Relaxed crystal structures

MnAs2O4 (P42/mbc), relaxed in r2SCAN+U:
{"group": "P4_2/mbc", "cell": {"a": 8.632, "c": 5.705}, "sites": [["Mn", "4d", 0, 0.5, 0.25], ["As", "8h", 0.1751, 0.1909, 0], ["O", "8g", 0.1851, 0.6851, 0.25], ["O", "8h", 0.1424, 0.3884, 0]]}

Mn5O8 (R-3), relaxed in r2SCAN+U:
{"group": "R-3", "cell": {"a": 13.212, "c": 8.248}, "sites": [["Mn", "9e", 0.5, 0, 0], ["Mn", "18f", 0.7709, 0.7683, 0.9722], ["Mn", "18f", 0.892, 0.0748, 0.3565], ["O", "18f", 0.9104, 0.8238, 0.1353], ["O", "18f", 0.8364, 0.1992, 0.4412], ["O", "18f", 0.4923, 0.2173, 0.7337], ["O", "18f", 0.7262, 0.7224, 0.7041]]}

Mn4O7 (P-1), relaxed in r2SCAN+U:
{"group": "P-1", "cell": {"a": 5.331, "b": 7.221, "c": 6.895, "alpha": 61.42, "beta": 104.06, "gamma": 107.96}, "sites": [["Mn", "2i", 0.2096, 0.0852, 0.1316], ["Mn", "2i", 0.2182, 0.5871, 0.1308], ["Mn", "2i", 0.6999, 0.2347, 0.4078], ["Mn", "2i", 0.6605, 0.7301, 0.4053], ["O", "2i", 0.1041, 0.8415, 0.0304], ["O", "2i", 0.5805, 0.7341, 0.1221], ["O", "2i", 0.8588, 0.4214, 0.1483], ["O", "2i", 0.3428, 0.3078, 0.2898], ["O", "2i", 0.5052, 0.9676, 0.3306], ["O", "2i", 0.0115, 0.8736, 0.3945], ["O", "2i", 0.2807, 0.5579, 0.4335]]}

Mn3O5 (P-1), relaxed in r2SCAN+U:
{"group": "P-1", "cell": {"a": 5.429, "b": 7.298, "c": 5.6, "alpha": 68.48, "beta": 125.91, "gamma": 108.81}, "sites": [["Mn", "1a", 0, 0, 0], ["Mn", "1c", 0, 0.5, 0], ["Mn", "2i", 0.6408, 0.2178, 0.3735], ["Mn", "2i", 0.6078, 0.7116, 0.3712], ["O", "2i", 0.652, 0.3429, 0.0199], ["O", "2i", 0.2148, 0.2652, 0.2124], ["O", "2i", 0.4111, 0.9314, 0.2683], ["O", "2i", 0.9478, 0.8445, 0.3405], ["O", "2i", 0.2416, 0.5449, 0.4059]]}

Mn3O4 (Pbcm), relaxed in r2SCAN+U:
{"group": "Pbcm", "cell": {"a": 3.025, "b": 9.819, "c": 9.613}, "sites": [["Mn", "4d", 0.6918, 0.3563, 0.25], ["Mn", "8e", 0.2047, 0.1156, 0.0694], ["O", "4c", 0.625, 0.25, 0], ["O", "4d", 0.1952, 0.2011, 0.25], ["O", "8e", 0.2034, 0.4703, 0.1117]]}

Mn4O7 (P-1), relaxed in r2SCAN+U:
{"group": "P-1", "cell": {"a": 5.541, "b": 6.48, "c": 7.34, "alpha": 104, "beta": 111.58, "gamma": 103.24}, "sites": [["Mn", "2i", 0.0491, 0.0961, 0.2363], ["Mn", "2i", 0.1363, 0.6392, 0.4248], ["Mn", "2i", 0.39, 0.38, 0.1075], ["Mn", "2i", 0.4477, 0.9198, 0.2764], ["O", "2i", 0.0693, 0.7941, 0.2241], ["O", "2i", 0.1412, 0.3932, 0.2306], ["O", "2i", 0.1858, 0.9057, 0.6353], ["O", "2i", 0.2221, 0.5027, 0.6256], ["O", "2i", 0.2844, 0.0667, 0.0895], ["O", "2i", 0.4503, 0.6714, 0.0878], ["O", "2i", 0.4768, 0.1846, 0.4952]]}

Mn4O7 (R-3), relaxed in r2SCAN+U:
{"group": "R-3", "cell": {"a": 7.548, "c": 14.948}, "sites": [["Mn", "6c", 0, 0, 0.1322], ["Mn", "18f", 0.7163, 0.5779, 0.9977], ["O", "18f", 0.5276, 0.6216, 0.0648], ["O", "18f", 0.2606, 0.2052, 0.0691], ["O", "6c", 0, 0, 0.731]]}

Mn3O5 (P2/c), relaxed in r2SCAN+U:
{"group": "P2/n", "cell": {"a": 9.822, "b": 5.094, "c": 6.984, "beta": 111.48}, "sites": [["Mn", "4g", 0.8854, 0.2704, 0.2304], ["Mn", "4g", 0.8723, 0.2592, 0.7085], ["Mn", "4g", 0.7538, 0.7687, 0.0028], ["O", "2f", 0.75, 0.9801, 0.25], ["O", "2e", 0.75, 0.5631, 0.75], ["O", "4g", 0.8474, 0.4282, 0.4568], ["O", "4g", 0.8312, 0.1274, 0.9426], ["O", "4g", 0.0725, 0.0725, 0.3467], ["O", "4g", 0.0601, 0.3936, 0.8439]]}

Mn3O5 (C2/c), relaxed in r2SCAN+U:
{"group": "C2/c", "cell": {"a": 9.851, "b": 5.016, "c": 7.143, "beta": 111.86}, "sites": [["Mn", "4a", 0, 0, 0], ["Mn", "8f", 0.1273, 0.4924, 0.2178], ["O", "4e", 0, 0.7903, 0.25], ["O", "8f", 0.0806, 0.3366, 0.4457], ["O", "8f", 0.1883, 0.1562, 0.1554]]}

Mn3O5 (P-1), relaxed in r2SCAN+U:
{"group": "P-1", "cell": {"a": 4.896, "b": 7.545, "c": 5.947, "alpha": 56.71, "beta": 107.8, "gamma": 109.34}, "sites": [["Mn", "2i", 0.1984, 0.3905, 0.0087], ["Mn", "2i", 0.592, 0.1945, -0.0054], ["Mn", "2i", 0.0687, 0.8203, 0.4379], ["O", "2i", 0.3993, 0.9166, 0.2136], ["O", "2i", 0.9654, 0.1346, 0.2296], ["O", "2i", 0.756, 0.7068, 0.1996], ["O", "2i", 0.5753, 0.3199, 0.2015], ["O", "2i", 0.1567, 0.5197, 0.2044]]}

Mn3O5 (P-1), relaxed in r2SCAN+U:
{"group": "P-1", "cell": {"a": 4.896, "b": 14.277, "c": 5.897, "alpha": 61.88, "beta": 106.76, "gamma": 89.94}, "sites": [["Mn", "1a", 0, 0, 0], ["Mn", "1e", 0.5, 0.5, 0], ["Mn", "2i", -0.0001, 0.3975, -0.0008], ["Mn", "2i", 0.5025, 0.1032, 0.0048], ["Mn", "2i", 0.4985, 0.2964, -0.0002], ["Mn", "2i", 0.1576, 0.1128, 0.4425], ["Mn", "2i", 0.1476, 0.7112, 0.4317], ["O", "2i", 0.4064, 0.9596, 0.2035], ["O", "2i", 0.4116, 0.3609, 0.2063], ["O", "2i", 0.398, 0.5631, 0.1936], ["O", "2i", 0.4393, 0.1575, 0.2174], ["O", "2i", 0.4288, 0.7595, 0.2055], ["O", "2i", 0.8955, 0.0459, 0.2224], ["O", "2i", 0.8922, 0.866, 0.2154], ["O", "2i", 0.8977, 0.2681, 0.2302], ["O", "2i", 0.8937, 0.6539, 0.1994], ["O", "2i", 0.898, 0.46, 0.1998]]}
